Relaxed structures from a DFT study of N on O's site next to interstitial H in ZnO (P63mc)

They can include metastable forms and reference structures, such as a clean host or a free molecule. Learned potentials proposed many of the starting structures, and made any amorphous part.

A periodic cell (HNO149Zn150, charge +1, net moment 1 μB), relaxed in HSE06:
301
Lattice="16.2469 0 0 -8.1234 14.0702 0 0 0 15.663" pbc="T T T"
Zn 3.27 1.936 0.021
Zn 6.497 1.882 -0.001
Zn 12.942 1.876 0.001
Zn -1.652 4.739 0.001
Zn 1.634 4.707 0.012
Zn 4.889 4.71 0.001
Zn -4.88 10.316 -0.001
Zn 8.114 10.296 0
Zn -6.54 13.085 0.02
Zn -3.266 13.142 0.003
Zn 6.489 13.116 0.012
Zn -0.292 2.045 0.192
O 3.25 1.886 2.003
O 6.496 1.877 1.982
O 9.75 1.877 1.977
O 13.008 1.871 1.983
O -1.615 4.684 1.983
O 1.623 4.688 1.994
O 4.873 4.692 1.985
O 8.126 4.69 1.977
O 11.379 4.687 1.979
O -3.249 7.503 1.978
O -0.002 7.505 1.979
O 3.249 7.506 1.976
O 6.5 7.503 1.978
O 9.75 7.502 1.977
O -4.876 10.32 1.982
O -1.628 10.321 1.976
O 1.622 10.32 1.977
O 4.873 10.318 1.976
O 8.121 10.318 1.985
O -6.507 13.126 2.002
O -3.259 13.138 1.986
O -0.004 13.134 1.976
O 3.248 13.134 1.979
O 6.5 13.134 1.994
O -0.009 1.882 2.063
Zn 1.646 0.926 2.639
Zn 4.878 0.942 2.62
Zn 8.124 0.938 2.602
Zn 11.366 0.936 2.608
Zn 3.256 3.762 2.631
Zn 6.503 3.756 2.603
Zn 9.749 3.753 2.604
Zn 12.997 3.753 2.612
Zn -1.626 6.573 2.609
Zn 1.626 6.578 2.607
Zn 4.875 6.572 2.604
Zn 8.125 6.565 2.603
Zn 11.373 6.565 2.604
Zn -3.249 9.38 2.602
Zn -0.003 9.384 2.603
Zn 3.246 9.382 2.602
Zn 6.494 9.377 2.604
Zn 9.747 9.375 2.603
Zn -4.875 12.189 2.62
Zn -1.627 12.196 2.599
Zn 1.62 12.195 2.603
Zn 4.865 12.187 2.606
Zn 8.118 12.184 2.631
Zn 14.591 0.912 2.673
Zn 0.007 3.793 2.673
O 1.625 0.938 4.621
O 4.87 0.943 4.606
O 8.126 0.938 4.586
O 11.376 0.939 4.591
O 14.624 0.939 4.637
O 0 3.751 4.637
O 3.25 3.751 4.614
O 6.503 3.754 4.587
O 9.751 3.751 4.589
O 13 3.751 4.594
O -1.624 6.564 4.591
O 1.624 6.569 4.59
O 4.873 6.569 4.588
O 8.124 6.566 4.588
O 11.375 6.564 4.589
O -3.248 9.379 4.586
O -0.001 9.38 4.587
O 3.247 9.382 4.586
O 6.496 9.38 4.588
O 9.748 9.376 4.587
O -4.88 12.195 4.606
O -1.624 12.194 4.584
O 1.624 12.195 4.587
O 4.871 12.194 4.59
O 8.125 12.195 4.614
Zn 3.251 1.877 5.244
Zn 6.507 1.881 5.209
Zn 9.748 1.877 5.214
Zn 12.985 1.883 5.232
Zn -1.636 4.698 5.232
Zn 1.632 4.705 5.229
Zn 4.885 4.697 5.212
Zn 8.128 4.691 5.213
Zn 11.371 4.691 5.217
Zn -3.25 7.504 5.214
Zn -0.001 7.508 5.216
Zn 3.25 7.509 5.214
Zn 6.501 7.503 5.211
Zn 9.749 7.5 5.213
Zn -4.874 10.309 5.209
Zn -1.624 10.318 5.211
Zn 1.623 10.319 5.212
Zn 4.871 10.315 5.214
Zn 8.123 10.306 5.212
Zn -6.498 13.13 5.244
Zn -3.244 13.129 5.206
Zn 0 13.132 5.211
Zn 3.246 13.131 5.216
Zn 6.49 13.119 5.229
Zn 0.006 1.873 5.258
O 3.245 1.873 7.244
O 6.509 1.881 7.194
O 9.751 1.877 7.199
O 12.993 1.88 7.214
O -1.63 4.692 7.214
O 1.624 4.7 7.21
O 4.884 4.695 7.197
O 8.128 4.69 7.199
O 11.375 4.689 7.202
O -3.249 7.501 7.199
O -0.001 7.505 7.201
O 3.25 7.506 7.199
O 6.502 7.503 7.196
O 9.75 7.5 7.199
O -4.873 10.307 7.194
O -1.624 10.317 7.197
O 1.624 10.318 7.197
O 4.873 10.317 7.199
O 8.124 10.307 7.197
O -6.498 13.138 7.244
O -3.24 13.127 7.191
O 0.001 13.133 7.197
O 3.248 13.133 7.201
O 6.49 13.128 7.21
O 0.01 1.87 7.255
Zn 4.899 0.928 7.8
Zn 8.13 0.937 7.821
Zn 11.367 0.935 7.829
Zn 14.606 0.93 7.821
Zn -0.001 3.77 7.821
Zn 3.257 3.775 7.805
Zn 6.506 3.755 7.823
Zn 9.75 3.752 7.824
Zn 12.992 3.755 7.838
Zn -1.625 6.573 7.829
Zn 1.625 6.58 7.83
Zn 4.877 6.573 7.821
Zn 8.125 6.565 7.822
Zn 11.374 6.565 7.824
Zn -3.245 9.375 7.821
Zn 0.001 9.383 7.822
Zn 3.247 9.381 7.823
Zn 6.495 9.375 7.821
Zn 9.75 9.372 7.823
Zn -4.853 12.177 7.8
Zn -1.616 12.189 7.823
Zn 1.623 12.193 7.822
Zn 4.862 12.187 7.829
Zn 8.107 12.176 7.805
Zn 1.631 0.935 7.875
O 4.911 0.924 9.789
O 8.133 0.935 9.808
O 11.371 0.935 9.816
O 14.603 0.928 9.814
O 0 3.774 9.814
O 3.257 3.789 9.794
O 6.501 3.752 9.81
O 9.751 3.752 9.811
O 13 3.751 9.825
O -1.623 6.57 9.816
O 1.625 6.574 9.815
O 4.875 6.576 9.807
O 8.125 6.565 9.809
O 11.375 6.564 9.811
O -3.241 9.374 9.807
O 0.001 9.382 9.809
O 3.247 9.382 9.809
O 6.491 9.375 9.807
O 9.75 9.378 9.81
O -4.843 12.169 9.789
O -1.618 12.191 9.81
O 1.624 12.193 9.809
O 4.867 12.19 9.815
O 8.096 12.169 9.794
O 1.636 0.932 9.936
Zn 3.348 1.931 10.339
Zn -6.497 13.02 10.339
Zn -0.067 1.915 10.373
Zn 6.524 1.879 10.436
Zn 9.749 1.878 10.435
Zn 12.98 1.877 10.443
Zn -1.634 4.705 10.443
Zn 1.629 4.708 10.437
Zn 4.893 4.711 10.435
Zn 8.128 4.692 10.433
Zn 11.37 4.692 10.438
Zn -3.25 7.502 10.435
Zn 0.001 7.512 10.436
Zn 3.252 7.51 10.436
Zn 6.502 7.502 10.433
Zn 9.749 7.499 10.433
Zn -4.864 10.294 10.436
Zn -1.621 10.316 10.434
Zn 1.624 10.319 10.433
Zn 4.87 10.313 10.436
Zn 8.115 10.291 10.435
Zn -3.236 13.124 10.434
Zn 0.004 13.13 10.434
Zn 3.243 13.128 10.436
Zn 6.486 13.12 10.437
Zn 1.684 0.904 12.344
O 0.011 1.87 12.414
O 3.301 1.905 12.364
O 6.504 1.879 12.422
O 9.75 1.877 12.422
O 13.006 1.873 12.434
O -1.618 4.684 12.433
O 1.625 4.686 12.426
O 4.881 4.696 12.419
O 8.127 4.69 12.42
O 11.377 4.688 12.426
O -3.249 7.502 12.422
O 0.001 7.506 12.423
O 3.249 7.504 12.423
O 6.501 7.503 12.419
O 9.75 7.501 12.42
O -4.874 10.313 12.421
O -1.628 10.322 12.421
O 1.623 10.319 12.419
O 4.874 10.319 12.423
O 8.122 10.31 12.419
O -6.498 13.073 12.363
O -3.26 13.138 12.422
O -0.005 13.134 12.421
O 3.249 13.131 12.423
O 6.503 13.134 12.426
Zn 8.128 0.938 13.045
Zn 11.368 0.934 13.041
Zn 14.62 0.929 13.044
Zn 0.007 3.759 13.044
Zn 3.259 3.772 13.048
Zn 6.504 3.756 13.046
Zn 9.749 3.753 13.045
Zn -1.624 6.572 13.041
Zn 1.625 6.573 13.047
Zn 4.877 6.573 13.046
Zn 8.125 6.566 13.044
Zn 11.373 6.565 13.045
Zn -3.247 9.377 13.045
Zn -0.001 9.385 13.043
Zn 3.246 9.382 13.043
Zn 6.495 9.375 13.046
Zn 9.747 9.373 13.046
Zn -1.627 12.196 13.045
Zn 1.62 12.193 13.043
Zn 4.869 12.19 13.047
Zn 8.111 12.176 13.048
Zn 4.894 0.937 13.054
Zn 12.996 3.753 13.05
Zn -4.863 12.177 13.054
H 1.08 1.253 14.34
O 8.111 0.939 15.031
O 11.356 0.932 15.029
O 14.613 0.943 15.044
O 4.854 0.955 15.038
O 13.004 3.748 15.042
O -0.009 3.758 15.044
O 3.257 3.786 15.03
O 6.498 3.755 15.033
O 9.75 3.751 15.031
O -1.628 6.585 15.029
O 1.618 6.568 15.034
O 4.873 6.576 15.031
O 8.124 6.566 15.03
O 11.375 6.565 15.031
O -3.256 9.39 15.031
O -0.007 9.389 15.029
O 3.243 9.384 15.029
O 6.49 9.377 15.031
O 9.746 9.379 15.033
O -4.898 12.203 15.038
O -1.646 12.207 15.031
O 1.614 12.196 15.029
O 4.87 12.2 15.034
O 8.098 12.171 15.03
N 1.644 0.927 15.131
Zn 9.732 1.877 15.657
Zn 8.126 4.692 15.655
Zn 11.368 4.693 15.658
Zn -3.258 7.518 15.657
Zn 0 7.52 15.658
Zn 3.248 7.511 15.654
Zn 6.5 7.503 15.657
Zn 9.748 7.501 15.655
Zn -1.63 10.328 15.654
Zn 1.619 10.322 15.655
Zn 4.868 10.317 15.654
Zn -0.011 13.133 15.654
Zn 3.236 13.125 15.658

A periodic cell (HNO149Zn150), relaxed in HSE06:
301
Lattice="16.2469 0 0 -8.1234 14.0702 0 0 0 15.663" pbc="T T T"
Zn 4.902 4.719 0.004
Zn 6.505 7.5 -0.002
Zn 8.112 10.279 0.004
Zn -3.271 13.144 0.005
Zn 3.266 1.993 0.084
Zn -6.593 13.059 0.084
O 0.033 1.856 1.947
O 3.271 1.901 2.048
O 6.508 1.877 1.985
O 9.758 1.874 1.981
O 13.015 1.868 1.974
O -1.609 4.678 1.974
O 1.632 4.693 1.981
O 4.886 4.699 1.99
O 8.133 4.687 1.984
O 11.384 4.683 1.98
O -3.242 7.496 1.981
O 0 7.506 1.981
O 3.251 7.506 1.982
O 6.504 7.5 1.985
O 9.755 7.497 1.984
O -4.871 10.308 1.985
O -1.627 10.319 1.983
O 1.622 10.319 1.983
O 4.873 10.316 1.982
O 8.122 10.303 1.99
O -6.51 13.1 2.048
O -3.254 13.134 1.992
O -0.002 13.133 1.983
O 3.247 13.13 1.981
O 6.499 13.123 1.981
Zn 1.646 0.925 2.615
Zn 4.894 0.936 2.625
Zn 8.133 0.939 2.607
Zn 11.386 0.937 2.601
Zn 14.647 0.935 2.589
Zn 0.015 3.731 2.589
Zn 9.758 3.749 2.606
Zn 13.01 3.745 2.598
Zn 3.26 3.784 2.638
Zn 6.508 3.752 2.61
Zn -1.618 6.555 2.601
Zn 1.624 6.571 2.605
Zn 4.877 6.574 2.612
Zn 8.129 6.563 2.609
Zn 11.38 6.559 2.606
Zn -3.246 9.371 2.607
Zn -0.003 9.381 2.607
Zn 3.246 9.382 2.607
Zn 6.493 9.373 2.612
Zn 9.752 9.372 2.61
Zn -4.863 12.177 2.625
Zn -1.626 12.194 2.608
Zn 1.622 12.195 2.607
Zn 4.869 12.192 2.605
Zn 8.1 12.168 2.638
O 1.631 0.934 4.601
O 4.883 0.936 4.608
O 8.128 0.938 4.594
O 11.377 0.936 4.588
O 14.63 0.936 4.579
O 0.005 3.745 4.579
O 13.002 3.749 4.584
O 3.254 3.762 4.616
O 6.503 3.753 4.596
O 9.753 3.75 4.592
O -1.622 6.562 4.588
O 1.624 6.569 4.591
O 4.875 6.569 4.597
O 8.125 6.564 4.596
O 11.376 6.562 4.592
O -3.247 9.375 4.594
O -0.002 9.381 4.593
O 3.247 9.381 4.593
O 6.496 9.377 4.597
O 9.749 9.375 4.596
O -4.868 12.187 4.608
O -1.623 12.193 4.594
O 1.623 12.194 4.593
O 4.871 12.193 4.591
O 8.117 12.184 4.616
Zn 0.004 1.873 5.214
Zn 3.255 1.878 5.217
Zn 6.507 1.878 5.224
Zn 9.754 1.874 5.216
Zn 13.004 1.873 5.206
Zn -1.619 4.685 5.206
Zn 1.62 4.695 5.216
Zn 4.885 4.696 5.226
Zn 8.13 4.688 5.219
Zn 11.379 4.686 5.215
Zn -3.245 7.499 5.216
Zn -0.001 7.505 5.216
Zn 3.248 7.505 5.219
Zn 6.502 7.502 5.222
Zn 9.752 7.499 5.219
Zn -4.872 10.309 5.224
Zn -1.626 10.318 5.22
Zn 1.623 10.319 5.218
Zn 4.872 10.318 5.219
Zn 8.123 10.306 5.226
Zn -6.498 13.125 5.217
Zn -3.245 13.129 5.225
Zn -0.001 13.133 5.22
Zn 3.247 13.132 5.216
Zn 6.492 13.134 5.216
O -0.004 1.878 7.2
O 3.25 1.878 7.204
O 6.501 1.878 7.208
O 9.748 1.876 7.203
O 12.994 1.877 7.193
O -1.627 4.692 7.193
O 1.622 4.696 7.2
O 4.879 4.694 7.209
O 8.126 4.69 7.205
O 11.374 4.689 7.201
O -3.25 7.504 7.203
O -0.002 7.507 7.202
O 3.248 7.506 7.205
O 6.499 7.503 7.207
O 9.749 7.502 7.205
O -4.875 10.314 7.208
O -1.628 10.32 7.206
O 1.622 10.319 7.204
O 4.872 10.317 7.205
O 8.122 10.311 7.209
O -6.501 13.129 7.204
O -3.249 13.132 7.209
O -0.004 13.133 7.206
O 3.246 13.132 7.202
O 6.492 13.131 7.2
Zn 1.624 0.938 7.816
Zn 4.876 0.939 7.826
Zn 8.124 0.938 7.832
Zn 11.372 0.938 7.825
Zn 14.616 0.936 7.816
Zn -0.002 3.758 7.816
Zn 3.249 3.757 7.819
Zn 6.501 3.753 7.833
Zn 9.75 3.751 7.828
Zn 12.999 3.751 7.822
Zn -1.625 6.566 7.825
Zn 1.623 6.57 7.828
Zn 4.873 6.569 7.832
Zn 8.124 6.565 7.83
Zn 11.374 6.564 7.828
Zn -3.25 9.379 7.832
Zn -0.003 9.382 7.829
Zn 3.246 9.382 7.829
Zn 6.495 9.379 7.832
Zn 9.748 9.377 7.833
Zn -4.874 12.192 7.826
Zn -1.627 12.195 7.836
Zn 1.621 12.195 7.829
Zn 4.869 12.193 7.828
Zn 8.118 12.191 7.819
O 1.616 0.943 9.803
O 4.873 0.938 9.811
O 8.119 0.94 9.818
O 11.367 0.938 9.811
O 14.607 0.933 9.799
O -0.004 3.767 9.799
O 3.247 3.762 9.804
O 6.498 3.753 9.819
O 9.747 3.752 9.814
O 12.997 3.752 9.809
O -1.628 6.57 9.811
O 1.621 6.572 9.814
O 4.872 6.57 9.817
O 8.123 6.566 9.816
O 11.372 6.566 9.814
O -3.253 9.382 9.818
O -0.006 9.385 9.815
O 3.244 9.383 9.814
O 6.494 9.38 9.817
O 9.746 9.38 9.819
O -4.875 12.194 9.811
O -1.633 12.199 9.822
O 1.617 12.197 9.815
O 4.866 12.194 9.814
O 8.113 12.191 9.804
Zn -0.018 1.886 10.392
Zn 3.247 1.883 10.416
Zn 6.493 1.877 10.443
Zn 9.744 1.876 10.439
Zn 12.991 1.876 10.435
Zn -1.628 4.695 10.435
Zn 1.623 4.694 10.434
Zn 4.871 4.692 10.438
Zn 8.123 4.69 10.44
Zn 11.372 4.69 10.436
Zn -3.252 7.506 10.439
Zn -0.004 7.508 10.438
Zn 3.247 7.507 10.438
Zn 6.498 7.504 10.439
Zn 9.748 7.504 10.44
Zn -4.878 10.322 10.443
Zn -1.63 10.322 10.443
Zn 1.62 10.321 10.439
Zn 4.87 10.318 10.438
Zn 8.12 10.319 10.438
Zn -6.507 13.13 10.416
Zn -3.26 13.138 10.449
Zn -0.007 13.134 10.443
Zn 3.243 13.133 10.438
Zn 6.494 13.131 10.434
O -0.053 1.906 12.372
O 3.238 1.89 12.393
O 6.489 1.879 12.43
O 9.742 1.875 12.426
O 12.986 1.876 12.421
O -1.63 4.699 12.421
O 1.623 4.696 12.421
O 4.874 4.694 12.424
O 8.124 4.69 12.427
O 11.373 4.69 12.423
O -3.252 7.509 12.426
O -0.005 7.511 12.424
O 3.247 7.508 12.424
O 6.5 7.503 12.425
O 9.748 7.503 12.427
O -4.882 10.324 12.43
O -1.633 10.327 12.429
O 1.618 10.321 12.425
O 4.869 10.318 12.424
O 8.119 10.316 12.424
O -6.517 13.134 12.393
O -3.272 13.145 12.438
O -0.013 13.134 12.429
O 3.241 13.132 12.424
O 6.492 13.13 12.421
Zn 11.365 0.937 13.049
Zn 14.608 0.935 13.039
Zn 1.554 0.978 12.964
Zn -0.005 3.765 13.039
Zn 3.247 3.752 13.047
Zn 9.749 3.752 13.048
Zn 12.997 3.752 13.044
Zn -1.628 6.572 13.049
Zn 1.621 6.572 13.045
Zn 4.872 6.569 13.046
Zn 11.373 6.565 13.048
Zn -0.008 9.387 13.049
Zn 3.243 9.383 13.049
Zn 6.494 9.38 13.046
Zn 1.614 12.197 13.049
Zn 4.867 12.193 13.045
Zn 8.122 12.195 13.047
Zn 8.115 0.941 13.051
Zn 4.853 0.959 13.055
Zn 6.497 3.756 13.051
Zn 8.123 6.566 13.05
Zn -3.257 9.385 13.051
Zn 9.743 9.379 13.05
Zn -4.903 12.201 13.055
Zn -1.644 12.205 13.054
H 2.613 0.367 14.669
N 1.768 0.855 14.984
O 8.128 0.941 15.037
O 11.389 0.939 15.036
O 14.665 0.93 15.028
O 4.86 0.961 15.05
O 0.028 3.718 15.028
O 9.759 3.749 15.034
O 13.014 3.742 15.03
O 3.272 3.814 15.035
O 6.508 3.757 15.038
O -1.618 6.551 15.036
O 1.619 6.578 15.032
O 4.877 6.583 15.032
O 8.129 6.563 15.037
O 11.381 6.557 15.034
O -3.25 9.374 15.037
O -0.009 9.387 15.035
O 3.24 9.385 15.035
O 6.485 9.369 15.032
O 9.748 9.369 15.038
O 8.081 12.143 15.035
O -4.901 12.194 15.05
O -1.643 12.205 15.042
O 1.614 12.198 15.035
O 4.861 12.192 15.032
Zn 0.093 1.822 15.616
Zn 6.501 1.877 15.659
Zn 9.759 1.873 15.658
Zn 13.029 1.866 15.651
Zn -1.6 4.667 15.651
Zn 1.625 4.707 15.656
Zn 8.137 4.687 15.661
Zn 11.389 4.681 15.656
Zn -3.242 7.495 15.658
Zn -0.005 7.512 15.658
Zn 3.248 7.51 15.658
Zn 9.757 7.494 15.661
Zn -4.874 10.314 15.659
Zn -1.633 10.326 15.66
Zn 1.617 10.322 15.659
Zn 4.868 10.316 15.658
Zn -0.011 13.135 15.66
Zn 3.24 13.132 15.658
Zn 6.484 13.123 15.656

A periodic cell (HNO149Zn150, charge +1, net moment 1 μB), relaxed in DD-r2SCAN (23.1% exact exchange):
301
Lattice="16.1289 0 0 -8.0644 13.968 0 0 0 15.5288" pbc="T T T"
Zn 3.247 1.922 0.019
Zn 6.449 1.868 0.001
Zn 12.842 1.86 0.002
Zn -1.641 4.71 0.002
Zn 1.62 4.673 0.015
Zn 4.853 4.676 0.004
Zn -4.845 10.242 0.001
Zn 8.054 10.22 0.004
Zn -6.493 12.988 0.019
Zn -3.243 13.046 0.006
Zn 6.44 13.022 0.015
Zn -0.315 2.044 0.202
O 3.223 1.871 1.985
O 6.447 1.863 1.97
O 9.679 1.863 1.965
O 12.916 1.857 1.97
O -1.602 4.648 1.97
O 1.611 4.653 1.983
O 4.836 4.657 1.973
O 8.067 4.655 1.963
O 11.297 4.652 1.966
O -3.226 7.447 1.965
O -0.003 7.45 1.966
O 6.453 7.449 1.966
O 9.679 7.447 1.963
O 3.224 7.451 1.963
O -4.842 10.246 1.97
O -1.617 10.246 1.963
O 1.609 10.245 1.964
O 4.837 10.243 1.963
O 8.062 10.244 1.973
O -6.461 13.034 1.985
O -3.237 13.043 1.975
O -0.004 13.039 1.963
O 3.224 13.039 1.966
O 6.453 13.04 1.983
O -0.01 1.868 2.053
Zn 1.632 0.92 2.622
Zn 4.84 0.936 2.599
Zn 8.064 0.931 2.582
Zn 11.285 0.93 2.588
Zn 3.231 3.733 2.611
Zn 6.455 3.728 2.583
Zn 9.679 3.726 2.584
Zn 12.903 3.724 2.592
Zn -1.615 6.523 2.588
Zn 1.614 6.53 2.586
Zn 4.838 6.524 2.584
Zn 8.065 6.518 2.583
Zn 11.29 6.516 2.584
Zn -3.226 9.312 2.582
Zn -0.004 9.316 2.582
Zn 3.222 9.314 2.581
Zn 6.446 9.309 2.584
Zn 9.676 9.306 2.583
Zn -4.842 12.102 2.599
Zn -1.617 12.107 2.579
Zn 1.607 12.107 2.582
Zn 4.829 12.099 2.586
Zn 8.06 12.096 2.611
Zn 14.486 0.904 2.658
Zn 0.008 3.764 2.658
O -1.613 12.105 4.548
O 1.613 0.931 4.589
O 4.832 0.937 4.571
O 8.066 0.931 4.551
O 11.293 0.932 4.556
O 14.518 0.932 4.608
O 0 3.723 4.608
O 3.225 3.722 4.58
O 6.455 3.727 4.552
O 9.68 3.724 4.553
O 12.905 3.723 4.559
O -1.612 6.515 4.556
O 1.611 6.521 4.555
O 4.836 6.521 4.553
O 8.065 6.518 4.552
O 11.292 6.516 4.553
O -3.225 9.31 4.551
O -0.002 9.312 4.552
O 3.223 9.313 4.55
O 6.448 9.312 4.553
O 9.677 9.308 4.552
O -4.847 12.108 4.571
O 1.612 12.107 4.552
O 4.836 12.105 4.555
O 8.067 12.107 4.58
Zn 0.006 1.859 5.223
Zn 3.226 1.863 5.208
Zn 6.458 1.867 5.166
Zn 9.676 1.863 5.171
Zn 12.89 1.869 5.192
Zn -1.626 4.663 5.192
Zn 1.62 4.671 5.189
Zn 4.849 4.662 5.169
Zn 8.068 4.657 5.171
Zn 11.288 4.657 5.174
Zn -3.227 7.45 5.171
Zn 6.453 7.449 5.168
Zn 9.678 7.445 5.171
Zn -0.002 7.453 5.173
Zn 3.226 7.454 5.171
Zn -4.839 10.235 5.166
Zn -1.613 10.244 5.168
Zn 1.611 10.244 5.168
Zn 4.834 10.24 5.171
Zn 8.064 10.231 5.169
Zn -6.452 13.036 5.208
Zn -3.221 13.034 5.163
Zn -0.001 13.036 5.168
Zn 3.221 13.036 5.173
Zn 6.442 13.023 5.189
O 6.461 1.868 7.136
O 9.68 1.864 7.141
O 4.848 4.661 7.139
O 8.069 4.656 7.141
O 11.292 4.655 7.145
O -3.226 7.446 7.141
O 6.454 7.448 7.138
O 9.679 7.446 7.141
O -0.002 7.451 7.143
O 3.226 7.451 7.141
O -4.839 10.232 7.136
O -1.614 10.242 7.139
O 1.612 10.243 7.139
O 4.837 10.242 7.141
O 8.065 10.232 7.139
O -3.217 13.032 7.133
O 0 13.038 7.139
O 3.224 13.038 7.143
O 0.011 1.856 7.204
O 3.22 1.859 7.192
O 12.898 1.866 7.159
O -1.619 4.658 7.159
O 1.612 4.667 7.155
O -6.451 13.044 7.192
O 6.442 13.032 7.155
Zn 4.864 0.921 7.736
Zn 3.233 3.748 7.742
Zn -4.818 12.089 7.736
Zn 8.048 12.087 7.742
Zn 1.619 0.928 7.823
Zn 8.07 0.93 7.755
Zn 11.283 0.928 7.765
Zn 14.499 0.922 7.759
Zn -0.001 3.744 7.759
Zn 6.458 3.727 7.758
Zn 9.678 3.725 7.759
Zn 12.897 3.728 7.775
Zn -1.614 6.526 7.765
Zn 1.613 6.533 7.765
Zn 4.841 6.525 7.756
Zn 8.065 6.518 7.756
Zn 11.29 6.517 7.759
Zn -3.222 9.308 7.755
Zn 0 9.315 7.757
Zn 3.223 9.313 7.758
Zn 6.447 9.307 7.756
Zn 9.678 9.304 7.758
Zn -1.605 12.101 7.758
Zn 1.61 12.104 7.757
Zn 4.826 12.098 7.765
O 4.876 0.916 9.711
O 8.073 0.928 9.727
O 11.287 0.927 9.737
O 14.496 0.92 9.737
O -0.001 3.747 9.737
O 6.453 3.724 9.73
O 9.679 3.725 9.731
O 12.905 3.723 9.747
O 3.233 3.762 9.716
O -1.611 6.523 9.737
O 1.613 6.528 9.736
O 4.839 6.528 9.726
O 8.065 6.518 9.728
O 11.291 6.516 9.731
O -3.218 9.306 9.727
O 0 9.314 9.728
O 3.223 9.314 9.729
O 6.443 9.307 9.726
O 9.678 9.311 9.73
O -4.808 12.081 9.711
O -1.607 12.102 9.729
O 1.611 12.104 9.728
O 4.83 12.101 9.736
O 8.035 12.08 9.716
O 1.624 0.924 9.865
Zn -0.068 1.901 10.292
Zn 3.324 1.917 10.257
Zn 6.477 1.865 10.349
Zn 9.677 1.865 10.347
Zn 4.857 4.677 10.348
Zn 8.068 4.658 10.346
Zn -3.228 7.448 10.347
Zn 6.454 7.448 10.346
Zn 9.677 7.445 10.346
Zn 0 7.458 10.349
Zn 3.228 7.456 10.349
Zn -4.829 10.22 10.349
Zn -1.61 10.241 10.346
Zn 1.611 10.244 10.345
Zn 4.834 10.238 10.349
Zn 8.055 10.216 10.348
Zn -6.45 12.924 10.257
Zn -3.212 13.029 10.348
Zn 0.003 13.035 10.346
Zn 3.218 13.032 10.349
Zn 12.884 1.863 10.357
Zn -1.623 4.672 10.357
Zn 1.617 4.675 10.351
Zn 11.287 4.658 10.352
Zn 6.437 13.023 10.351
Zn 1.672 0.897 12.253
O 0.009 1.857 12.316
O 3.278 1.893 12.266
O 6.457 1.866 12.319
O 9.678 1.864 12.319
O 12.909 1.86 12.332
O -1.608 4.652 12.332
O 1.613 4.653 12.325
O 4.845 4.662 12.317
O 8.067 4.656 12.317
O 11.294 4.654 12.324
O -3.227 7.448 12.319
O 3.225 7.449 12.32
O 6.453 7.448 12.316
O 9.678 7.447 12.317
O 0.001 7.452 12.321
O -4.839 10.237 12.319
O -1.617 10.247 12.318
O 1.61 10.244 12.316
O 4.838 10.244 12.32
O 8.062 10.234 12.317
O -6.452 12.976 12.266
O -3.238 13.043 12.32
O -0.006 13.038 12.318
O 3.224 13.035 12.321
O 6.454 13.038 12.325
Zn 4.86 0.931 12.946
Zn 8.068 0.931 12.936
Zn 11.283 0.927 12.93
Zn 14.512 0.922 12.935
Zn 0.005 3.733 12.935
Zn 3.236 3.746 12.939
Zn 6.457 3.729 12.937
Zn 9.677 3.726 12.935
Zn 12.901 3.726 12.942
Zn -1.613 6.526 12.93
Zn 1.613 6.525 12.938
Zn 4.841 6.525 12.937
Zn 8.065 6.518 12.934
Zn 11.289 6.518 12.935
Zn -3.224 9.308 12.936
Zn -0.002 9.317 12.933
Zn 3.222 9.314 12.933
Zn 6.446 9.306 12.937
Zn 9.676 9.305 12.937
Zn -4.828 12.087 12.946
Zn -1.616 12.107 12.935
Zn 1.607 12.105 12.933
Zn 4.832 12.102 12.938
Zn 8.051 12.086 12.939
H 1.028 1.268 14.229
O 4.82 0.948 14.914
O 8.051 0.932 14.906
O 11.269 0.923 14.903
O 14.502 0.935 14.919
O -0.011 3.735 14.919
O 6.45 3.728 14.908
O 9.679 3.723 14.907
O 12.911 3.72 14.918
O 3.232 3.76 14.906
O -1.617 6.541 14.903
O 1.605 6.521 14.91
O 4.837 6.528 14.906
O 8.064 6.518 14.905
O 11.292 6.517 14.907
O -3.233 9.323 14.906
O -0.008 9.322 14.904
O 3.218 9.316 14.904
O 6.442 9.308 14.906
O 9.674 9.311 14.908
O -4.862 12.113 14.914
O -1.635 12.118 14.907
O 1.6 12.107 14.904
O 4.832 12.111 14.91
O 8.037 12.082 14.906
N 1.632 0.92 14.974
Zn 9.659 1.863 15.525
Zn 8.067 4.658 15.522
Zn 11.285 4.659 15.525
Zn 6.453 7.449 15.525
Zn 9.677 7.446 15.522
Zn -3.236 7.465 15.525
Zn 0 7.467 15.526
Zn 3.223 7.456 15.521
Zn 1.607 10.247 15.523
Zn 4.831 10.242 15.521
Zn -1.619 10.253 15.522
Zn -0.012 13.037 15.522
Zn 3.211 13.028 15.526
